Relaxed structures from a DFT study of the reaction C3H9OSi* + H* → C3H10OSi at a full inhibitor layer of (dimethylamino)trimethylsilane (bound by SiMe3(NMe2) + H* → SiC3H9* + C2H7N; 2.7 per nm²) on amorphous WO3 with 4.1 OH per nm² (a model of tungsten's native oxide)

They can include metastable forms and reference structures, such as a clean host or a free molecule. Learned potentials proposed many of the starting structures, and made any amorphous part.

A slab (C9H28O74Si3W24), relaxed in r2SCAN+rVV10 with the first 41 atoms held:
138
Lattice="13 0 0 -6.5 11.2583 0 0 0 30" pbc="T T F"
O 9.265 6.312 6
O 4.03 7.802 6.834
O 5.083 1.396 6.901
O 6.802 7.093 6.995
W 8.525 6.497 7.505
O 9.619 2.319 7.848
W 5.19 7.299 7.954
O -4.59 11.031 8.09
O 8.461 4.839 8.161
O -3.351 7.589 8.39
W 5.209 1.922 8.495
O -0.436 8.037 8.541
O 4.078 3.421 8.591
O 6.772 2.964 8.651
O 0 2.267 8.779
O 4.562 5.848 8.786
O 1.914 5.646 9.039
W 8.707 3.062 9.056
O 5.324 8.605 9.173
O 6.236 0.538 9.312
O -2.498 9.727 9.434
O 3.776 1.086 9.534
O 7.17 6.813 9.628
W -1.751 8.041 9.59
W 3.143 4.679 9.686
W -3.952 10.958 9.659
O -5.116 9.355 10.006
O -2.032 6.262 10.066
O 8.383 1.628 10.191
O 9.856 3.882 10.182
O 2.038 3.284 10.321
W 0.402 2.379 10.408
O 1.269 0.734 10.642
W 6.707 8.163 10.662
O -0.513 4.042 10.75
W 7.045 0.512 11.014
O 11.819 1.503 11.228
O 2.555 7.682 11.188
O 1.342 10.29 11.179
O 3.686 5.254 11.291
O -0.996 8.367 11.286
W -1.947 4.976 11.387
O 5.8 9.848 11.5
O 5.298 7.314 11.627
O 5.365 0.13 11.717
O -3.504 10.382 11.76
O 9.285 5.619 12.072
O 7.835 7.831 12.157
W 11.592 0.023 12.252
O -1.006 6.044 12.439
W 3.564 7.053 12.4
O 7.229 1.638 12.501
O 3.208 1.696 12.528
O 3.423 11.04 12.63
O 10.615 3.544 12.722
W 3.882 0.184 12.902
O 0.564 2.888 12.938
W -0.775 8.138 13.233
O 0.989 8.784 13.268
O 2.285 6.06 13.398
W 8.703 6.756 13.379
O -2.685 7.578 13.41
O 3.625 8.514 13.546
O 12.378 0.3 13.822
O -1.434 9.652 13.759
O 4.546 5.841 14.019
O 7.228 5.915 14.041
O 5.255 0.94 14.159
O 6.112 3.505 14.267
W 2.274 9.725 14.345
O 7.926 0.016 14.414
W 6.778 1.9 14.374
O 8.652 2.726 14.42
W 10.207 3.618 14.466
O -3.759 10.933 14.464
W 0.765 3.249 14.629
O 2.653 3.384 14.674
O 9.659 5.287 14.672
O -0.437 7.202 14.78
O -1.001 3.942 14.93
O -4.671 8.127 14.867
W 3.052 5.252 15.027
H 0.074 6.364 14.964
O 1.09 5.027 15.329
O 3.98 10.538 15.352
O 10.755 1.922 15.502
O 0.386 1.786 15.642
W 6.102 5.388 15.559
W -4.589 9.771 15.571
W 11.753 0.453 15.789
O 1.809 9.005 15.806
O 6.745 10.374 15.954
O 4.437 4.56 16.108
O 6.852 1.692 16.193
O 2.865 6.608 16.238
O 5.944 6.933 16.298
O 7.263 4.589 16.548
O -3.704 9.699 17.025
H 0.257 7.732 17.449
H 0.575 10.163 17.412
H -1.155 10.503 17.355
O 11.723 0.485 17.608
H 4.421 8.597 17.678
Si 6.638 1.302 17.8
H 4.323 2.136 17.799
Si 2.589 7 17.858
C -0.224 10.743 17.877
H 0.327 6.043 17.957
H 2.908 9.478 17.966
C 0.752 7.035 18.125
H 9.061 1.161 18.238
H 1.52 1.718 18.19
C 3.48 8.59 18.235
C 5.206 2.308 18.42
H 5.433 3.374 18.384
H 8.45 2.81 18.473
C 8.233 1.752 18.639
H 2.986 4.646 18.591
H 0.281 2.877 18.69
H 4.446 5.624 18.744
H -5.245 10.047 18.769
C 3.361 5.635 18.864
H -0.332 10.407 18.912
C 0.768 1.934 18.952
Si 12.54 0.548 19.1
H 0.521 7.331 19.152
H 6.184 9.339 19.16
H 3.714 8.631 19.302
H 4.956 2.038 19.45
C 6.858 10.169 19.377
H 8.184 1.574 19.716
H 1.29 2.079 19.901
H 3.14 5.798 19.923
H 10.738 1.849 20.187
H 10.479 0.114 20.386
C 11.239 0.898 20.372
H 7.157 10.092 20.427
H 11.698 0.942 21.363

A molecule (C3H10OSi), relaxed in r2SCAN+rVV10:
15
C3H10OSi
O -0.615 -0.875 -1.636
H -1.524 -0.715 -1.892
Si -0.067 -0.145 -0.252
C -0.177 1.712 -0.41
H 0.41 2.071 -1.258
H -1.209 2.041 -0.557
H 0.197 2.209 0.489
C 1.7 -0.697 -0.098
H 1.764 -1.782 0.002
H 2.181 -0.251 0.776
H 2.275 -0.41 -0.98
C -1.074 -0.702 1.219
H -0.692 -0.269 2.147
H -1.05 -1.788 1.323
H -2.12 -0.399 1.127
